Relaxed structures from a DFT study of the aqueous equilibrium [In(C2H3N3)(H2O)5]³⁺ ⇌ [In(C2H3N3)(OH)(H2O)4]²⁺ + H⁺; ligand, in any protonation state: 1,2,4-triazole

They can include metastable forms and fragments. Learned potentials proposed many of the starting structures.

A dissolved species (2 C, 13 H, 1 In, 3 N and 5 O atoms, charge +3, singlet), relaxed in B3LYP-D4 in a continuum of water:
24
pbc="F F F"
In -0.57 0.641 -0.188
C 2.283 -0.829 0.231
N 2.737 -1.989 0.74
C 1.647 -2.683 1.174
N 0.56 -1.988 0.947
N 0.969 -0.824 0.353
H 2.897 -0.042 -0.203
H 1.694 -3.666 1.638
O -0.334 1.79 1.689
O -0.839 -0.202 -2.219
O -2.277 1.978 -0.58
O 0.843 2.065 -1.088
O -1.943 -0.816 0.779
H 3.713 -2.288 0.79
H -1.137 2.253 1.989
H -0.015 1.279 2.454
H -0.768 -1.172 -2.276
H -1.682 0.034 -2.647
H -2.184 2.536 -1.373
H -3.14 1.533 -0.66
H 0.774 2.164 -2.055
H 0.831 2.965 -0.717
H -1.386 -1.6 1
H -2.674 -1.138 0.223

A dissolved species (2 C, 15 H, 1 In, 3 N and 6 O atoms, charge +3, singlet), relaxed in B3LYP-D4 in a continuum of water:
27
pbc="F F F"
In 0.589 0.052 -0.208
C -2.495 -0.391 0.349
N -1.358 0.183 0.754
C -1.69 0.871 1.89
N -2.962 0.744 2.193
N -3.446 -0.052 1.213
H -2.635 -1.023 -0.525
H -0.979 1.454 2.472
O 2.528 -0.062 -1.23
O -0.291 1.46 -1.847
O 1.65 0.033 1.823
O 0.689 -2.143 0.605
O 1.117 2.213 0.304
O -0.112 -1.301 -1.92
H -4.431 -0.324 1.192
H 2.672 -0.892 -1.72
H 3.305 0.054 -0.655
H 0.242 1.521 -2.659
H -1.188 1.227 -2.142
H 2.497 0.502 1.901
H 1.812 -0.875 2.13
H 1.403 -2.686 0.228
H -0.126 -2.658 0.474
H 2.037 2.41 0.549
H 0.895 2.823 -0.42
H 0.269 -2.196 -1.937
H 0.009 -0.943 -2.815

A dissolved species (2 C, 13 H, 1 In, 3 N and 5 O atoms, charge +3, singlet), relaxed in B3LYP-D4 in a continuum of water:
24
pbc="F F F"
In -0.703 -0.48 0.035
C 1.175 2.072 -0.622
N 2.421 2.491 -0.332
C 2.979 1.542 0.471
N 2.122 0.574 0.674
N 0.989 0.915 -0.016
H 0.456 2.6 -1.246
H 3.989 1.599 0.873
O -0.005 -1.51 -1.803
O -2.26 -2.039 0.147
O -1.978 0.777 -1.248
O -1.701 0.517 1.733
O 0.614 -1.596 1.432
H 2.86 3.356 -0.656
H -0.565 -2.248 -2.105
H 0.902 -1.862 -1.755
H -2.011 -2.901 -0.233
H -2.592 -2.222 1.044
H -1.86 0.626 -2.202
H -2.934 0.702 -1.078
H -1.507 0.138 2.609
H -2.671 0.581 1.673
H 1.476 -1.114 1.427
H 0.804 -2.517 1.178

A dissolved species (2 C, 13 H, 1 In, 3 N and 5 O atoms, charge +3, singlet), relaxed in B3LYP-D4 in a continuum of water:
24
pbc="F F F"
In 0.447 0.467 0.55
C -2.045 -0.488 -1.28
N -2.279 -1.403 -2.239
C -1.114 -2.085 -2.427
N -0.194 -1.619 -1.621
N -0.787 -0.615 -0.902
H -2.769 0.225 -0.892
H -0.989 -2.893 -3.145
O 0.97 2.028 -0.931
O -0.038 -0.931 2.203
O 2.061 -0.818 -0.263
O -1.191 1.782 1.211
O 1.831 1.487 1.929
H -3.163 -1.553 -2.731
H 1.857 1.94 -1.323
H 0.903 2.946 -0.614
H 0.537 -1.715 2.258
H -0.05 -0.541 3.095
H 2.545 -1.352 0.392
H 1.618 -1.45 -0.88
H -1.98 1.328 1.556
H -0.945 2.446 1.88
H 2.619 1.871 1.505
H 2.156 0.943 2.669

A dissolved species (2 C, 17 H, 1 In, 3 N and 7 O atoms, charge +3, singlet), relaxed in B3LYP-D4 in a continuum of water:
30
pbc="F F F"
In 0.025 -0.286 -0.667
C -0.834 0.436 3.506
N 0.246 1.262 3.436
C 0.689 1.209 2.164
N -0.091 0.387 1.489
N -1.051 -0.103 2.333
H -1.415 0.262 4.41
H 1.544 1.757 1.777
O 0.341 2.163 -0.71
O -0.579 -1.948 -2.181
O -1.89 0.639 -1.432
O 0.87 0.161 -2.759
O -1.707 -1.639 0.283
O 2.273 0.194 -0.325
O 1.102 -2.17 0.104
H 0.645 1.816 4.195
H 0.365 2.548 -1.602
H -0.343 2.667 -0.24
H 0.144 -2.232 -2.765
H -0.908 -2.758 -1.756
H -2.482 0.014 -1.884
H -1.758 1.376 -2.052
H 0.194 0.371 -3.426
H 1.525 0.877 -2.807
H -2.58 -1.585 -0.136
H -1.815 -1.27 1.196
H 2.489 1.114 -0.552
H 2.891 -0.359 -0.832
H 0.475 -2.878 0.331
H 1.635 -2.026 0.904

A dissolved species with 12 outer waters (2 C, 37 H, 1 In, 3 N and 17 O atoms, charge +3, singlet), relaxed in B3LYP-D4 in a continuum of water:
60
pbc="F F F"
In -0.054 0.942 0.556
C 1.661 3.701 0.473
N 2.834 4.182 0.928
C 3.416 3.166 1.621
N 2.647 2.103 1.6
N 1.541 2.449 0.873
H 0.94 4.255 -0.123
H 4.382 3.242 2.117
O 0.906 0.284 -1.297
O -1.463 -0.69 0.741
O -1.273 2.265 -0.727
O -1.249 1.893 2.19
O 1.217 -0.218 1.977
H 3.218 5.147 0.777
H 0.308 0.447 -2.071
H 1.236 -0.665 -1.371
H -1.187 -1.652 0.669
H -2.337 -0.604 0.27
H -1.327 1.904 -1.651
H -2.197 2.304 -0.362
H -1.18 1.321 3.004
H -2.192 1.916 1.91
H 2.05 0.295 2.081
H 1.451 -1.157 1.7
O -2.762 -4.822 1.73
H -2.409 -5.456 2.374
H -3.409 -4.3 2.231
O -1.035 0.949 -3.053
H -0.937 1.306 -3.949
H -1.633 0.16 -3.115
O -3.778 -0.486 -0.574
H -4.43 -1.15 -0.302
H -3.445 -0.778 -1.461
O -0.567 0.223 4.164
H -1.158 -0.527 4.333
H 0.123 -0.126 3.561
O 1.666 -2.682 1.171
H 2.151 -3.304 1.735
H 0.747 -3.043 1.065
O -0.702 -3.165 -2.188
H -0.657 -3.955 -2.748
H 0.231 -2.848 -2.088
O 4.075 -2.498 -2.936
H 3.935 -2.806 -3.846
H 4.583 -1.677 -3.032
O -0.867 -3.246 0.548
H -1.543 -3.827 0.976
H -0.91 -3.403 -0.424
O -2.55 -1.274 -2.872
H -3.064 -1.591 -3.63
H -1.894 -1.99 -2.668
O -3.565 1.995 0.63
H -4.344 2.571 0.614
H -3.834 1.145 0.213
O 1.749 -2.185 -1.532
H 2.593 -2.293 -2.035
H 1.92 -2.472 -0.606
O 3.792 6.728 0.491
H 4.65 6.752 0.038
H 3.929 7.245 1.302

A dissolved species with 12 outer waters (2 C, 39 H, 1 In, 3 N and 18 O atoms, charge +3, singlet), relaxed in B3LYP-D4 in a continuum of water:
63
pbc="F F F"
In -0.28 -0.134 0.493
C -3.347 -0.33 1.407
N -2.065 -0.49 1.75
C -2.109 -1.02 3.01
N -3.341 -1.181 3.444
N -4.106 -0.743 2.417
H -3.727 0.062 0.467
H -1.223 -1.275 3.586
O 1.549 -0.068 -0.734
O -1.669 1.426 -0.479
O 0.892 -0.357 2.472
O 0.029 -2.42 0.779
O 0.379 1.956 1.151
O -1.221 -1.097 -1.36
H -5.15 -0.753 2.476
H 1.614 -0.759 -1.448
H 2.427 -0.073 -0.254
H -1.253 2.27 -0.776
H -2.334 1.158 -1.161
H 1.61 0.309 2.586
H 1.325 -1.233 2.622
H 0.093 -2.958 -0.043
H 0.779 -2.697 1.358
H 1.292 2.006 1.519
H 0.308 2.651 0.448
H -0.949 -2.027 -1.53
H -0.974 -0.61 -2.187
O 2.044 -2.808 2.55
H 2.98 -2.776 2.237
H 2.012 -3.434 3.289
O -0.415 6.284 -1.027
H -0.656 6.64 -1.897
H 0.382 6.777 -0.775
O 3.932 -0.049 0.452
H 4.641 0.238 -0.144
H 4.214 -0.926 0.812
O 2.801 1.573 2.293
H 3.351 2.02 2.953
H 3.402 1.077 1.685
O 0.008 -3.533 -1.683
H -0.263 -4.36 -2.107
H 0.697 -3.113 -2.25
O -3.61 0.688 -2.232
H -3.376 -0.22 -2.483
H -3.617 1.18 -3.068
O -0.099 3.562 -0.943
H 0.497 3.245 -1.658
H -0.185 4.542 -1.012
O 1.376 2.015 -2.625
H 1.592 1.369 -1.916
H 2.213 2.206 -3.075
O 1.637 -1.739 -2.861
H 1.014 -1.18 -3.382
H 2.459 -1.786 -3.372
O 4.565 -2.491 1.525
H 5.293 -2.466 2.168
H 4.825 -3.166 0.877
O -6.867 -0.806 2.653
H -7.301 0.047 2.495
H -7.3 -1.418 2.036
O -0.269 0.067 -3.64
H 0.248 0.883 -3.44
H -0.775 0.246 -4.447

A dissolved species (2 C, 12 H, 1 In, 3 N and 5 O atoms, charge +2, singlet), relaxed in B3LYP-D4 in a continuum of water:
23
pbc="F F F"
In 0.168 0.887 -0.764
C -0.234 -1.758 2.544
N -0.742 -2.63 1.63
C -0.712 -2.003 0.437
N -0.205 -0.8 0.625
N 0.098 -0.639 1.95
H -0.129 -1.977 3.605
H -1.049 -2.424 -0.507
O 2.212 -0.05 -1.112
O -2.005 1.444 -0.412
O 0.781 1.894 1.176
O -0.589 -0.477 -2.398
O 0.524 2.433 -2.052
H 1.694 2.227 1.183
H -2.222 2.342 -0.716
H 2.845 0.562 -1.526
H 0.102 -0.786 -3.009
H 0.738 3.234 -1.549
H -1.083 -3.577 1.809
H 2.662 -0.402 -0.324
H -1.278 -0.079 -2.958
H -2.311 1.397 0.511
H 0.735 1.182 1.859

A dissolved species (2 C, 12 H, 1 In, 3 N and 5 O atoms, charge +2, singlet), relaxed in B3LYP-D4 in a continuum of water:
23
pbc="F F F"
In -0.948 -0.07 -0.18
C 3.191 -0.144 0.89
N 2.952 -1.441 1.231
C 1.65 -1.676 0.971
N 1.124 -0.566 0.493
N 2.089 0.403 0.439
H 4.158 0.345 0.987
H 1.134 -2.621 1.131
O -1.791 -1.913 0.111
O 0.037 1.937 -0.466
O -0.384 -0.428 -2.345
O -2.813 0.988 -0.895
O -1.423 0.776 1.861
H 3.626 -2.109 1.609
H -2.745 -1.868 -0.053
H 0.01 2.274 -1.378
H 0.991 1.789 -0.249
H -0.324 0.376 -2.89
H -0.988 -1.026 -2.819
H -2.998 0.853 -1.841
H -2.804 1.953 -0.764
H -1.504 1.745 1.9
H -2.24 0.425 2.254

A dissolved species (2 C, 12 H, 1 In, 3 N and 5 O atoms, charge +2, singlet), relaxed in B3LYP-D4 in a continuum of water:
23
pbc="F F F"
In -0.078 -0.934 0.245
C 0.13 3.289 -0.382
N -0.725 3.362 0.677
C -0.952 2.095 1.078
N -0.264 1.29 0.293
N 0.42 2.036 -0.629
H 0.503 4.155 -0.926
H -1.593 1.8 1.906
O -1.397 -1.345 1.757
O 0.471 -3.068 -0.245
O -1.626 -1.026 -1.414
O 1.792 -0.867 1.501
O 1.365 -0.393 -1.403
H 1.156 -0.784 -2.268
H 1.356 -3.182 -0.634
H -1.359 -2.287 1.983
H 2.622 -1.012 1.013
H -1.276 -1.29 -2.283
H -1.119 4.21 1.088
H 1.277 0.587 -1.507
H -0.145 -3.502 -0.861
H 1.804 -1.498 2.241
H -2.361 -1.637 -1.229

A dissolved species (2 C, 12 H, 1 In, 3 N and 5 O atoms, charge +2, singlet), relaxed in B3LYP-D4 in a continuum of water:
23
pbc="F F F"
In -0.439 0.766 0.394
C 1.235 -2.887 -1.056
N 0.839 -3.4 0.142
C 0.26 -2.391 0.823
N 0.305 -1.312 0.068
N 0.918 -1.618 -1.118
H 1.737 -3.463 -1.831
H -0.167 -2.465 1.821
O -2.311 0.266 -0.768
O 0.416 0.995 -1.683
O -1.046 2.927 0.147
O 1.603 1.458 1.079
O -1.199 0.505 2.278
H 0.957 -4.363 0.465
H -2.363 0.666 -1.653
H -3.138 0.509 -0.317
H 0.807 0.109 -1.891
H 1.142 1.638 -1.751
H -1.054 3.241 -0.775
H -0.482 3.553 0.633
H 2.053 2.081 0.481
H 1.603 1.884 1.954
H -1.676 1.301 2.558

A dissolved species (2 C, 14 H, 1 In, 3 N and 6 O atoms, charge +2, singlet), relaxed in B3LYP-D4 in a continuum of water:
26
pbc="F F F"
In -0.586 0.63 -0.014
C 0.67 -2.144 1.002
N 0.787 -1.054 0.181
C 1.934 -1.239 -0.478
N 2.461 -2.386 -0.059
N 1.68 -2.974 0.875
H -0.165 -2.302 1.68
H 2.373 -0.581 -1.224
O -1.881 2.21 -0.112
O -0.769 0.57 2.327
O -1.298 -0.365 -2.055
O 1.21 1.891 0.958
O -2.304 -0.888 0.529
O 0.763 1.401 -1.777
H -0.05 1.103 2.707
H 0.985 2.346 -1.733
H -2.706 -0.794 1.409
H -1.677 2.741 -0.897
H 1.035 2.847 0.964
H -2.15 -0.011 -2.359
H 3.335 -2.817 -0.364
H -1.59 0.957 2.673
H 0.342 1.264 -2.642
H 2.069 1.79 0.514
H -3.046 -0.866 -0.098
H -1.424 -1.328 -2.008

A dissolved species (2 C, 12 H, 1 In, 3 N and 5 O atoms, charge +2, singlet), relaxed in B3LYP-D4 in a continuum of water:
23
pbc="F F F"
In -0.178 -0.418 -0.48
C 0.618 2.427 2.45
N 0.605 1.427 3.367
C 0.36 0.343 2.625
N 0.231 0.66 1.328
N 0.397 2.011 1.21
H 0.791 3.476 2.692
H 0.27 -0.677 2.995
O -2.391 -0.33 -0.244
O -0.11 1.631 -1.382
O -0.334 -2.458 0.358
O -0.651 -1.213 -2.489
O 1.954 -0.907 -0.923
H -2.893 -0.365 -1.078
H -2.716 0.455 0.232
H 0.592 1.767 -2.042
H 0.145 2.165 -0.573
H -1.172 -2.921 0.183
H 0.377 -3.071 0.097
H -0.38 -0.64 -3.228
H -0.282 -2.094 -2.681
H 2.6 -0.282 -0.549
H 2.168 -0.984 -1.869

A dissolved species (2 C, 14 H, 1 In, 3 N and 6 O atoms, charge +2, singlet), relaxed in B3LYP-D4 in a continuum of water:
26
pbc="F F F"
In 0.105 0.551 -0.061
C -0.437 -3.529 0.665
N -1.632 -3.204 1.218
C -1.666 -1.874 1.095
N -0.555 -1.411 0.501
N 0.243 -2.481 0.219
H -0.057 -4.548 0.587
H -2.475 -1.223 1.423
O -0.913 1.387 1.842
O 1.781 0.801 1.489
O -1.965 1.325 -0.654
O 0.832 2.511 -0.749
O 1.989 -0.695 -0.726
O -0.246 0.163 -2.353
H -1.05 2.349 1.847
H -0.452 1.185 2.673
H 2.65 0.579 1.112
H 1.872 1.681 1.891
H -2.04 1.403 -1.621
H -2.252 2.178 -0.288
H 1.801 2.589 -0.798
H 0.491 2.787 -1.618
H 1.629 -1.604 -0.522
H 2.159 -0.68 -1.682
H 0.448 0.545 -2.917
H -0.26 -0.785 -2.572

A dissolved species (2 C, 12 H, 1 In, 3 N and 5 O atoms, charge +2, singlet), relaxed in B3LYP-D4 in a continuum of water:
23
pbc="F F F"
In 0.119 0.298 0.587
C -0.196 -1.677 -3.062
N -0.575 -0.5 -3.62
C -0.545 0.345 -2.585
N -0.17 -0.278 -1.459
N 0.058 -1.59 -1.763
H -0.104 -2.613 -3.614
H -0.788 1.407 -2.62
O 0.53 0.595 2.739
O -0.45 2.426 0.421
O 0.768 -1.832 0.799
O 2.219 0.986 0.301
O -2.003 -0.084 1.18
H 0.55 -0.223 3.267
H -0.093 1.193 3.191
H -1.255 2.681 0.907
H 0.238 3.065 0.679
H 0.572 -2.163 -0.126
H 0.235 -2.369 1.41
H 2.793 0.896 1.083
H 2.692 0.553 -0.431
H -2.128 -0.386 2.097
H -2.469 -0.729 0.618

A dissolved species with 12 outer waters (2 C, 38 H, 1 In, 3 N and 18 O atoms, charge +2, singlet), relaxed in B3LYP-D4 in a continuum of water:
62
pbc="F F F"
In -0.396 0.734 0.949
C 0.364 -2.352 1.426
N 0.803 -1.067 1.297
C 2.137 -1.161 1.277
N 2.468 -2.44 1.393
N 1.361 -3.21 1.484
H -0.685 -2.635 1.467
H 2.844 -0.343 1.176
O -1.563 2.425 0.611
O 0.439 1.536 2.966
O -2.113 -0.6 0.002
O 1.536 2.063 0.562
O -1.781 -0.098 2.654
O 0.252 0.353 -1.304
H 1.01 2.3 2.791
H -0.125 1.036 -1.918
H -1.985 0.571 3.351
H -2.25 2.191 -0.046
H 1.218 2.849 0.057
H -2.574 0.012 -0.631
H 3.43 -2.846 1.29
H -0.263 1.832 3.599
H -0.078 -0.528 -1.62
H 2.188 1.62 -0.023
H -2.626 -0.361 2.257
H -1.714 -1.297 -0.562
O -0.806 2.342 -2.804
H -0.472 3.09 -2.251
H -0.512 2.514 -3.711
O 0.062 3.952 -0.779
H -0.636 3.506 -0.208
H -0.011 4.905 -0.625
O 4.924 -3.288 0.559
H 5.705 -2.824 0.898
H 4.697 -2.838 -0.298
O -3.108 1.362 -1.549
H -3.991 1.484 -1.969
H -2.435 1.705 -2.174
O 1.648 -5.547 -0.069
H 1.474 -4.88 0.635
H 0.879 -6.137 -0.059
O 2.965 0.507 -1.336
H 1.995 0.376 -1.481
H 3.265 1.04 -2.089
O -5.591 1.704 -2.709
H -6.016 0.867 -2.953
H -6.229 2.136 -2.118
O 1.601 -3.64 -2.024
H 1.634 -4.05 -2.902
H 1.608 -4.397 -1.381
O 3.948 -2.123 -1.702
H 3.123 -2.646 -1.825
H 3.641 -1.203 -1.546
O -0.663 -2.127 -1.854
H 0.135 -2.717 -1.895
H -1.134 -2.266 -2.689
O -1.827 2.014 4.344
H -2.048 2.149 5.277
H -2.246 2.753 3.823
O -2.778 3.759 2.562
H -2.384 4.644 2.589
H -2.314 3.285 1.81

A dissolved species with 12 outer waters (2 C, 36 H, 1 In, 3 N and 17 O atoms, charge +2, singlet), relaxed in B3LYP-D4 in a continuum of water:
59
pbc="F F F"
In -0.242 0.443 0.204
C 0.945 -3.604 -0.507
N 0.543 -3.824 0.774
C 0.109 -2.636 1.239
N 0.243 -1.737 0.281
N 0.771 -2.343 -0.827
H 1.35 -4.375 -1.159
H -0.277 -2.444 2.24
O -2.254 0.003 -0.613
O 0.632 0.171 -1.881
O -0.252 2.546 -0.491
O 1.833 0.916 0.934
O -0.996 0.733 2.136
H 0.567 -4.738 1.3
H -2.314 0.254 -1.572
H -2.917 0.537 -0.092
H 0.868 -0.788 -1.913
H 1.491 0.676 -1.897
H -0.947 2.793 -1.158
H -0.328 3.222 0.233
H 2.35 1.297 0.178
H 1.76 1.594 1.644
H -1.926 1.015 2.049
O -0.556 4.346 1.5
H -0.072 5.177 1.383
H -0.048 3.825 2.173
O 5.28 0.427 -2.032
H 6 0.74 -1.462
H 5.6 0.582 -2.935
O 0.771 2.5 2.962
H 0.964 2.488 3.911
H 0.036 1.833 2.806
O -3.659 1.462 1.117
H -3.563 2.421 0.872
H -4.593 1.33 1.339
O -3.154 4.005 0.339
H -2.308 4.191 0.796
H -2.893 3.803 -0.583
O 2.892 1.587 -1.465
H 2.909 2.514 -1.746
H 3.78 1.21 -1.695
O -2.201 3.221 -2.238
H -1.939 3.895 -2.884
H -2.185 2.357 -2.723
O 0.599 -6.159 2.174
H 1.522 -6.475 2.333
H 0.148 -6.895 1.733
O -2.767 -0.636 -5.368
H -2.585 -1.589 -5.342
H -2.369 -0.336 -6.201
O -0.953 -1.188 4.019
H -0.95 -0.476 3.321
H -0.22 -0.959 4.608
O -1.866 0.71 -3.166
H -0.917 0.521 -3.028
H -2.152 0.21 -3.97
O 3.18 -6.993 2.633
H 3.831 -6.459 2.15
H 3.432 -6.899 3.566
